Relaxed surfaces of HgGa2SiP4 (I-4)

Miller indices refer to the conventional cell with roughly a = 5.5 Å, c = 11.0 Å. A slab's termination, or an adsorbate's site, needn't be the most stable one. Unless it was free, the lattice is the bulk crystal's, which may come from another functional.

A (102) slab (12 Ga, 6 Hg, 24 P and 6 Si atoms), relaxed in r2SCAN with the first 16 atoms held:
48
Lattice="5.4852 0 0 0 15.5447 0 0 0 24.0678" pbc="T T F"
P 1.389 3.953 10.956
P 1.249 0.107 11.144
Ga 2.743 1.981 11.1
Ga 2.743 5.867 11.1
Si 2.743 9.753 11.1
P 1.354 11.553 11.129
Hg 2.743 13.639 11.1
P 1.494 7.855 11.169
P 4.131 9.79 12.899
Si 0 0.045 13.043
Hg 0 3.932 13.043
Ga 0 7.818 13.043
Ga 0 11.704 13.043
P 4.097 1.845 13.072
P 3.992 5.944 13.087
P 4.236 13.692 13.112
P 1.489 7.835 6.697
P 0.969 4.089 7.105
P 1.308 15.32 7.116
P 1.305 11.738 7.171
Hg 2.336 2.042 7.515
Ga 2.361 5.904 7.63
Ga 2.399 9.712 7.607
Si 2.392 13.567 7.824
Hg 0.192 7.787 8.929
P 4.21 13.643 9.029
Ga 0.032 0.082 9.096
Si 0.001 3.926 9.116
P 4.216 2.037 9.187
P 4.143 5.768 9.201
P 4.036 9.753 9.239
Ga 5.466 11.636 9.165
P 1.364 0.084 14.888
P 1.537 3.981 15.047
Si 2.736 5.889 14.993
P 1.39 7.72 14.982
P 1.286 11.736 15.011
Ga 2.717 13.685 15.011
Ga 2.821 1.97 15.096
Hg 2.869 9.762 15.14
Ga 5.134 3.956 16.409
Si 5.061 11.659 16.443
Ga 5.157 7.842 16.506
Hg 5.028 15.517 16.671
P 3.902 5.928 16.914
P 3.829 13.341 17.099
P 3.934 2.144 17.159
P 4.286 9.813 17.339

A (100) slab (8 Ga, 4 Hg, 16 P and 4 Si atoms), relaxed in r2SCAN:
32
Lattice="5.4852 0 0 0 11.0131 0 0 0 25.0758" pbc="T T F"
P 0.718 0.855 7.158
P 4.69 10.213 7.324
Hg 4.012 4.434 7.626
Ga 2.655 0.116 8.346
Ga 0.1 2.484 8.75
Si 5.283 8.915 9.041
P 4.168 7.076 9.634
P 1.484 4.13 9.732
P 1.688 9.591 9.833
P 3.815 1.496 9.876
Ga 0.029 5.582 10.969
Hg 5.47 0.027 11.172
Si 2.641 2.867 11.19
Ga 2.871 8.198 11.303
P 4.126 4.129 12.325
P 1.262 6.97 12.492
P 1.48 1.464 12.584
P 4.102 9.635 12.751
Ga 5.357 2.692 13.773
Hg 2.757 5.533 13.904
Si 0.102 8.374 13.886
Ga 2.713 0.076 14.107
P 1.054 4.084 15.243
P 4.412 7.003 15.2
P 1.259 9.636 15.344
P 4.06 1.57 15.442
Si 2.945 3.408 16.035
Ga 2.643 7.99 16.326
Ga 0.087 5.623 16.73
Hg 4.216 9.941 17.45
P 3.537 4.707 17.751
P 2.024 6.361 17.918

A (110) slab (6 Ga, 3 Hg, 12 P and 3 Si atoms), relaxed in r2SCAN with the first 8 atoms held:
24
Lattice="6.7354 0 0 -2.2684 6.3419 0 0 0 24.0094" pbc="T T F"
P 3.468 2.393 10.949
Ga 3.368 0 11.047
Si -1.134 3.171 11.047
P -1.12 5.442 11.146
P -0.131 2.344 12.912
Ga 0 0 12.987
Hg 2.233 3.171 12.987
P 2.216 5.676 13.061
P -1.031 5.559 6.684
P 3.248 2.319 7.036
Si 3.011 0.15 7.615
Ga 5.329 3.412 7.6
P 2.138 5.534 9.034
Hg -2.15 6.267 8.973
Ga 2.241 3.169 9.061
P -0.011 2.461 9.206
P -1.026 5.542 14.817
P 3.414 2.26 15.04
Ga -1.091 3.158 15.002
Si 1.109 6.32 14.963
Ga 1.867 3.328 16.382
Hg 6.48 0.263 16.502
P 1.954 5.581 16.871
P -0.17 2.647 17.094

A (103) slab (16 Ga, 8 Hg, 32 P and 8 Si atoms), relaxed in r2SCAN with the first 22 atoms held:
64
Lattice="10.2733 0 0 2.9287 10.5722 0 0 0 26.3433" pbc="T T F"
P 4.297 0.251 11.266
P 5.761 5.537 11.266
Hg 7.367 3.651 11.646
Hg 8.832 8.937 11.646
P 9.659 4.566 12.085
P 11.124 9.852 12.085
Ga 0.767 2.634 12.409
Ga 2.231 7.92 12.409
P 3.019 3.415 12.655
P 4.483 8.701 12.655
Ga 4.439 1.616 13.172
Ga 5.903 6.902 13.172
P 6.638 2.303 13.629
P 8.102 7.589 13.629
Si 8.111 0.599 13.934
Si 9.575 5.885 13.934
P 10.177 1.468 14.317
P 11.641 6.754 14.317
Hg 2.974 4.868 14.697
Hg 4.439 10.154 14.697
P 3.802 0.497 15.136
P 5.266 5.783 15.136
P 5.156 0.12 7.435
Ga 2.829 0.062 7.734
P 6.016 4.77 7.898
Hg 1.198 2.091 7.956
P 9.95 4.198 8.022
P 11.417 9.732 8.037
Si 9.33 9.127 8.42
Si 7.873 3.696 8.586
P 4.227 3.684 8.793
Hg 2.686 8.029 8.867
P 5.134 8.729 9.003
Ga 6.424 6.711 9.332
Ga 5.094 1.528 9.388
P 8.744 7.32 9.516
P 7.362 1.971 9.765
Ga 10.311 5.507 10.009
Ga 8.953 0.306 10.117
P 0.837 1.169 10.516
P 2.208 6.298 10.546
Si 3.76 4.645 10.849
Si 5.126 9.987 10.922
Ga 8.189 9.165 15.441
Ga 6.603 3.874 15.486
P 8.851 4.615 15.728
P 10.398 9.983 15.749
Ga 11.795 8.092 16.31
Ga 10.077 2.667 16.355
P 2.053 3.437 16.58
P 3.804 8.681 16.732
Si 3.708 1.982 16.956
Si 5.324 6.987 17.008
P 7.371 7.992 17.421
P 5.588 3.229 17.549
Hg 9.279 6.311 17.538
Ga 2.56 5.275 17.894
Ga 1.033 0.068 18.017
Hg 7.323 0.47 18.298
P 9.589 1.586 18.394
P 11.43 7.03 18.411
P 4.848 5.197 18.461
Ga 7.852 10.053 18.517
P 3.093 0.887 18.822

A (211) slab (10 Ga, 5 Hg, 20 P and 5 Si atoms), relaxed in r2SCAN with the first 14 atoms held:
40
Lattice="6.7354 0 0 0.0349 10.2732 0 0 0 25.6958" pbc="T T F"
P 5.65 3.075 10.91
Ga 0.035 8.809 11.26
P 4.519 9.453 11.443
Si 5.636 5.14 11.859
P 3.502 5.824 12.244
Hg 4.502 1.472 12.457
P 2.137 2.21 12.838
Ga 3.403 8.077 13.056
P 1.183 8.947 13.304
Ga 2.268 4.408 13.655
P 0.017 5.053 13.837
Si 1.134 0.74 14.253
P 5.736 1.423 14.638
Hg 0.035 7.345 14.852
P 5.594 4.416 7.383
Si 0.602 3.113 7.667
P 4.159 0.717 7.821
Hg 6.593 0.601 7.96
P 3.412 7.638 8.177
Ga 5.273 6.379 8.663
Ga 4.393 2.84 8.81
P 2.202 3.672 9.139
Si 3.526 9.536 9.396
P 1.352 10.191 9.848
Hg 2.425 6.067 9.896
P 6.712 6.593 10.504
Ga 1.141 2.189 10.7
P 4.43 8.158 15.078
Ga 5.708 3.664 15.51
P 3.513 4.586 15.743
Ga 4.532 10.234 16.103
P 2.21 0.741 16.268
Si 3.61 6.739 16.56
Hg 1.878 3.256 17.04
P 1.479 7.219 17.073
Ga 0.826 9.399 17.226
P 6.336 3.653 17.813
Ga 6.505 5.913 17.867
P 5.459 9.503 18.188
P 4.788 7.364 18.451
